Relaxed structures from a DFT study of a free-standing (112) film of 6 cation layers cut from anatase (I41/amd) TiO2; at -2% biaxial strain, bare

They can include metastable forms, forms that only their symmetry keeps from distorting, and reference structures, such as a clean host or a free molecule. Many lattices were held, and may come from another functional. Learned potentials proposed many of the starting structures, and made any amorphous part.

A bulk crystal (TiO2), relaxed in r2SCAN+rVV10 with the lattice of the film's plane held:
{"group": "C2/c", "cell": {"a": 5.412, "b": 5.231, "c": 5.352, "beta": 118.28}, "sites": [["O", "8f", 0.2111, 0.1181, 0.1679], ["Ti", "4e", 0, 0.134, 0.75]]}

A film (24 O and 12 Ti atoms), relaxed in r2SCAN+rVV10:
36
Lattice="5.2315 0 0 0 5.3523 0 0 0 27.8" pbc="T T F"
O 1.38 0.121 7.02
O 2.541 2.797 7.02
Ti 1.459 1.627 8.006
Ti 2.462 4.303 8.006
O 2.596 0.805 9.078
O 1.326 3.481 9.079
O 5.166 1.454 9.259
O 3.987 4.13 9.259
Ti 3.96 0.404 10.342
Ti 5.193 3.081 10.342
O 3.931 2.112 11.34
O 5.223 4.789 11.34
O 2.618 0.054 11.722
O 1.304 2.73 11.723
Ti 2.611 1.747 12.715
Ti 1.31 4.423 12.716
O 1.339 0.764 13.727
O 2.583 3.441 13.727
O 3.954 1.434 14.073
O 5.199 4.11 14.073
Ti 5.227 0.452 15.084
Ti 3.926 3.128 15.085
O 0.002 2.145 16.077
O 3.92 4.82 16.078
O 1.315 0.087 16.46
O 2.607 2.763 16.46
Ti 1.345 1.795 17.458
Ti 2.577 4.472 17.458
O 2.551 0.746 18.54
O 1.371 3.422 18.54
O 5.212 1.394 18.723
O 3.941 4.07 18.723
Ti 4.076 0.572 19.794
Ti 5.078 3.248 19.794
O 3.996 2.078 20.78
O 5.158 4.755 20.78
